Relaxed structures from a DFT study of the Lu vacancy on Al-terminated C15 Al2Lu(111)

They can include metastable forms and reference structures, such as a clean host or a free molecule. Learned potentials proposed many of the starting structures, and made any amorphous part.

A slab (Al44Lu15), relaxed in r2SCAN with the first 24 atoms held:
59
Lattice="5.4473 -9.435 0 5.4473 9.435 0 0 0 24" pbc="T T F"
Al 4.085 -3.931 6.5
Al 6.809 -3.931 6.5
Al 5.447 -1.572 6.5
Al 1.362 0.786 6.5
Al 4.085 0.786 6.5
Al 6.809 0.786 6.5
Al 9.533 0.786 6.5
Al 2.724 3.145 6.5
Al 8.171 3.145 6.5
Al 4.085 5.504 6.5
Al 6.809 5.504 6.5
Al 5.447 7.863 6.5
Lu 5.447 -6.29 8.168
Lu 2.724 -1.572 8.168
Lu 8.171 -1.572 8.168
Lu 5.447 3.145 8.168
Al 2.724 -4.718 8.724
Al 0 0 8.724
Al 5.447 0 8.724
Al 2.724 4.718 8.724
Lu 5.447 -3.145 9.28
Lu 2.724 1.573 9.28
Lu 8.171 1.573 9.28
Lu 5.447 6.29 9.28
Al 5.447 -7.852 10.908
Al 1.371 -0.791 10.908
Al 9.524 -0.791 10.908
Al 4.081 -5.507 10.965
Al 6.813 -5.507 10.965
Al 2.719 -3.147 10.965
Al 8.176 -3.147 10.965
Al 4.085 -0.781 10.965
Al 6.81 -0.781 10.965
Al 5.447 1.568 10.981
Al 4.082 3.934 10.981
Al 6.813 3.934 10.981
Lu 5.447 -3.145 12.563
Lu 2.625 1.515 12.601
Lu 8.269 1.516 12.601
Lu 5.447 6.404 12.601
Al 5.447 -6.249 13.193
Al 2.76 -1.594 13.193
Al 8.135 -1.593 13.193
Al 5.447 3.145 13.183
Lu 2.726 -4.716 13.891
Lu 8.169 -4.717 13.89
Lu 5.447 -0.002 13.89
Al 5.447 -4.699 15.387
Al 4.101 -2.368 15.387
Al 6.793 -2.368 15.387
Al 2.717 0.008 15.388
Al 8.177 0.008 15.388
Al 1.365 2.349 15.388
Al 4.06 2.344 15.354
Al 6.835 2.344 15.354
Al 9.529 2.349 15.388
Al 5.447 4.747 15.354
Al 4.095 7.078 15.388
Al 6.799 7.078 15.388

A slab (Al44Lu15), relaxed in r2SCAN with the first 24 atoms held:
59
Lattice="5.4473 -9.435 0 5.4473 9.435 0 0 0 24" pbc="T T F"
Al 4.085 -3.931 6.5
Al 6.809 -3.931 6.5
Al 5.447 -1.572 6.5
Al 1.362 0.786 6.5
Al 4.085 0.786 6.5
Al 6.809 0.786 6.5
Al 9.533 0.786 6.5
Al 2.724 3.145 6.5
Al 8.171 3.145 6.5
Al 4.085 5.504 6.5
Al 6.809 5.504 6.5
Al 5.447 7.863 6.5
Lu 5.447 -6.29 8.168
Lu 2.724 -1.572 8.168
Lu 8.171 -1.572 8.168
Lu 5.447 3.145 8.168
Al 2.724 -4.718 8.724
Al 0 0 8.724
Al 5.447 0 8.724
Al 2.724 4.718 8.724
Lu 5.447 -3.145 9.28
Lu 2.724 1.573 9.28
Lu 8.171 1.573 9.28
Lu 5.447 6.29 9.28
Al 5.448 -7.858 10.907
Al 1.374 -0.791 10.897
Al 9.528 -0.786 10.903
Al 4.075 -5.514 10.963
Al 6.817 -5.519 10.958
Al 8.186 -3.151 10.966
Al 2.715 -3.143 10.982
Al 4.075 -0.771 10.972
Al 6.811 -0.774 10.969
Al 5.44 1.567 10.976
Al 4.08 3.931 10.972
Al 6.806 3.935 10.982
Lu 5.453 -3.153 12.534
Lu 8.262 1.503 12.589
Lu 5.454 6.439 12.598
Lu 2.587 1.468 12.66
Al 5.44 -6.256 13.166
Al 2.768 -1.585 13.236
Al 8.145 -1.599 13.188
Al 5.435 3.135 13.167
Lu 5.474 -0.023 13.835
Lu 8.163 4.694 13.848
Lu 8.16 -4.708 13.875
Al 10.781 0.034 14.215
Al 5.452 -4.726 15.341
Al 1.348 2.288 15.32
Al 4.058 2.348 15.303
Al 5.43 4.734 15.324
Al 4.077 -2.41 15.383
Al 6.77 -2.373 15.376
Al 8.139 0.017 15.376
Al 6.801 2.328 15.358
Al 9.512 2.322 15.396
Al 4.116 7.078 15.417
Al 6.811 7.055 15.393
